Relaxed structures from a DFT study of HCO adsorbed on Al/Co-terminated CoAl(110)

They can include metastable forms and reference structures, such as a clean host or a free molecule. Learned potentials proposed many of the starting structures, and made any amorphous part.

A slab (Al32CCo32HO), relaxed in rev-vdW-DF2 with the first 32 atoms held:
67
Lattice="9.8332 0 0 -3.2777 9.2708 0 0 0 22.5" pbc="T T F"
Al 0 0 6
Co 2.458 0 6
Al 4.917 0 6
Co 7.375 0 6
Co -0.819 2.318 6
Al 1.639 2.318 6
Co 4.097 2.318 6
Al 6.555 2.318 6
Al -1.639 4.635 6
Co 0.819 4.635 6
Al 3.278 4.635 6
Co 5.736 4.635 6
Co -2.458 6.953 6
Al 0 6.953 6
Co 2.458 6.953 6
Al 4.917 6.953 6
Co 0.819 1.159 8.007
Al 3.278 1.159 8.007
Co 5.736 1.159 8.007
Al 8.194 1.159 8.007
Al 0 3.477 8.007
Co 2.458 3.477 8.007
Al 4.917 3.477 8.007
Co 7.375 3.477 8.007
Co -0.819 5.794 8.007
Al 1.639 5.794 8.007
Co 4.097 5.794 8.007
Al 6.555 5.794 8.007
Al -1.639 8.112 8.007
Co 0.819 8.112 8.007
Al 3.278 8.112 8.007
Co 5.736 8.112 8.007
Co 2.474 0.003 10.021
Al 4.912 0.001 10.012
Co 7.361 0.01 10.024
Al 1.628 2.322 10.017
Co 4.095 2.3 10.036
Al 6.551 2.31 10.042
Co 9.004 2.316 10.001
Al -1.634 4.633 10.016
Co 0.819 4.639 9.995
Al 3.284 4.639 9.992
Co 5.75 4.632 9.989
Al -0.007 6.94 9.996
Al 4.929 6.949 10.016
Co -2.448 6.954 10.002
Co 2.453 6.952 9.993
Al -3.275 9.27 10.001
Co 0.792 1.13 11.927
Co 2.478 3.523 11.91
Co 7.394 3.485 11.949
Co -0.797 5.791 11.937
Co 4.111 5.761 11.929
Co 5.794 8.122 11.935
Co 5.741 1.015 12.044
Co 0.897 8.095 11.986
Al 0.027 3.463 12.132
Al 4.94 3.487 12.078
Al 6.57 5.806 12.135
Al 3.381 8.032 12.096
Al 3.166 1.231 12.2
Al 8.194 1.153 12.153
Al 1.66 5.798 12.154
Al -1.583 8.118 12.157
C 1.562 9.043 13.452
O 4.434 1.073 13.608
H 2.067 8.682 14.368

A slab (Al32CCo32HO), relaxed in rev-vdW-DF2 with the first 32 atoms held:
67
Lattice="9.8332 0 0 -3.2777 9.2708 0 0 0 22.5" pbc="T T F"
Al 0 0 6
Co 2.458 0 6
Al 4.917 0 6
Co 7.375 0 6
Co -0.819 2.318 6
Al 1.639 2.318 6
Co 4.097 2.318 6
Al 6.555 2.318 6
Al -1.639 4.635 6
Co 0.819 4.635 6
Al 3.278 4.635 6
Co 5.736 4.635 6
Co -2.458 6.953 6
Al 0 6.953 6
Co 2.458 6.953 6
Al 4.917 6.953 6
Co 0.819 1.159 8.007
Al 3.278 1.159 8.007
Co 5.736 1.159 8.007
Al 8.194 1.159 8.007
Al 0 3.477 8.007
Co 2.458 3.477 8.007
Al 4.917 3.477 8.007
Co 7.375 3.477 8.007
Co -0.819 5.794 8.007
Al 1.639 5.794 8.007
Co 4.097 5.794 8.007
Al 6.555 5.794 8.007
Al -1.639 8.112 8.007
Co 0.819 8.112 8.007
Al 3.278 8.112 8.007
Co 5.736 8.112 8.007
Al 0.002 0 10.018
Co 7.359 0.008 9.997
Co -0.82 2.318 9.996
Al 1.638 2.314 9.998
Co 4.113 2.325 10.033
Al 6.552 2.319 10.032
Al -1.638 4.64 10.018
Co 0.815 4.636 9.992
Al 3.274 4.64 10.018
Co 5.73 4.622 10.03
Al 0.001 6.95 10.012
Co -2.455 6.954 9.995
Co 2.458 6.955 9.994
Al 4.922 6.957 9.999
Co -0.816 9.267 9.997
Al 1.634 9.265 10.021
Co 0.845 1.17 11.938
Co 2.436 3.451 11.907
Co 7.402 3.473 11.929
Co -0.804 5.803 11.945
Co 4.114 5.831 11.919
Co 0.815 8.083 11.939
Co 5.736 8.096 11.929
Al 3.299 1.147 12.106
Al 8.244 1.132 12.11
Co 5.802 1.155 12.051
Al 0.003 3.481 12.145
Al 1.658 5.776 12.133
Al 6.574 5.806 12.126
Al -1.644 8.117 12.143
Al 3.283 8.11 12.125
Al 4.848 3.545 12.288
C 5.662 1.795 13.762
O 5.236 2.977 14.069
H 5.966 1.193 14.645

A slab (Al32CCo32HO), relaxed in rev-vdW-DF2 with the first 32 atoms held:
67
Lattice="9.8332 0 0 -3.2777 9.2708 0 0 0 22.5" pbc="T T F"
Al 0 0 6
Co 2.458 0 6
Al 4.917 0 6
Co 7.375 0 6
Co -0.819 2.318 6
Al 1.639 2.318 6
Co 4.097 2.318 6
Al 6.555 2.318 6
Al -1.639 4.635 6
Co 0.819 4.635 6
Al 3.278 4.635 6
Co 5.736 4.635 6
Co -2.458 6.953 6
Al 0 6.953 6
Co 2.458 6.953 6
Al 4.917 6.953 6
Co 0.819 1.159 8.007
Al 3.278 1.159 8.007
Co 5.736 1.159 8.007
Al 8.194 1.159 8.007
Al 0 3.477 8.007
Co 2.458 3.477 8.007
Al 4.917 3.477 8.007
Co 7.375 3.477 8.007
Co -0.819 5.794 8.007
Al 1.639 5.794 8.007
Co 4.097 5.794 8.007
Al 6.555 5.794 8.007
Al -1.639 8.112 8.007
Co 0.819 8.112 8.007
Al 3.278 8.112 8.007
Co 5.736 8.112 8.007
Co 7.36 0.01 10.006
Al 1.641 2.317 10.004
Co 4.112 2.307 10.006
Al 6.553 2.314 10.027
Co 9.005 2.332 9.999
Al -1.636 4.64 10.037
Co 0.815 4.633 9.999
Al 3.271 4.641 10.016
Co 5.752 4.632 9.999
Al -0.003 6.949 10.012
Co 7.374 6.949 9.999
Co 2.453 6.957 9.997
Al 4.915 6.955 10.004
Al -3.27 9.266 10.016
Co -0.814 9.267 9.997
Al 1.635 9.266 10.043
Co 0.854 1.174 11.93
Co 2.439 3.454 11.933
Co 4.1 5.832 11.93
Co 0.797 8.079 11.948
Co 5.721 8.086 11.934
Co 5.765 1.198 12.048
Co -0.808 5.81 11.952
Al 3.289 1.147 12.129
Al 8.286 1.122 12.061
Co 7.309 3.382 12.071
Al -0.016 3.482 12.141
Al 4.851 3.551 12.061
Al 1.651 5.775 12.143
Al 6.566 5.78 12.141
Al -1.661 8.117 12.143
Al 3.263 8.118 12.129
C 6.866 2.761 13.748
O 6.133 1.73 13.933
H 7.211 3.246 14.689
